Relaxed point defects in TiCrN2 (R-3m)

Each is one defect in a periodic cell, named by the atoms that it adds and removes. Nearby atoms may have rearranged, and its site needn't be the most stable one. Unless it was free, the lattice is the bulk crystal's, which may come from another functional.

One interstitial H atom (Cr13HN26Ti13, net moment 25.5 μB), relaxed in r2SCAN with the lattice free:
53
Lattice="6.0124 -1.7356 -9.4595 -4.5093 -4.339 -9.4595 0 0 -14.1893" pbc="T T T"
Ti 0.006 -5.191 -28.393
N 1.51 -4.345 -27.171
Cr 3.008 -3.468 -26.026
N -0.003 -5.219 -24.868
N 4.518 -2.609 -24.843
Ti -1.515 -4.345 -23.663
Ti 1.494 -4.325 -23.655
N -0.007 -3.47 -22.451
N 3.004 -3.472 -22.441
Cr 0.003 -5.211 -21.311
Cr 1.502 -2.608 -21.293
Cr 4.489 -2.587 -21.269
N 1.503 -4.306 -20.169
N -1.486 -4.339 -20.138
N 3.003 -1.724 -20.138
Ti 1.502 -5.887 -18.967
Ti -3.009 -3.49 -18.925
Ti -0.007 -3.46 -18.924
Ti 3.029 -3.468 -18.925
N 0.001 -5.195 -17.705
N -1.498 -2.598 -17.714
N 1.501 -2.606 -17.714
N 4.52 -2.595 -17.721
Cr -1.496 -4.338 -16.581
Cr 1.505 -4.343 -16.567
Cr 3.007 -1.734 -16.581
Cr 0.004 -1.736 -16.538
N -3.029 -3.491 -15.44
N 0.006 -3.465 -15.383
N 3.04 -3.485 -15.44
N 1.5 -0.87 -15.383
Ti -1.659 -2.702 -14.237
Ti 1.672 -2.693 -14.237
Ti 4.528 -2.6 -14.194
H 0.004 -1.736 -13.943
N -1.508 -4.348 -12.976
N 3.022 -1.739 -12.976
N 0.004 -1.736 -12.909
Cr -2.999 -3.472 -11.837
Cr 0.001 -3.501 -11.81
Cr 1.533 -0.856 -11.81
N -1.497 -2.603 -10.685
N 1.505 -2.602 -10.685
N 0.003 -0.003 -10.685
Ti 0.004 -1.736 -9.477
Ti 3.023 -1.747 -9.474
N -3 -3.466 -8.252
N 1.511 -0.879 -8.261
Cr -1.5 -2.598 -7.103
Cr 0.009 -0.002 -7.103
N 0.004 -1.736 -5.956
Ti 1.503 -0.883 -4.734
N 0.008 -0.004 -3.525
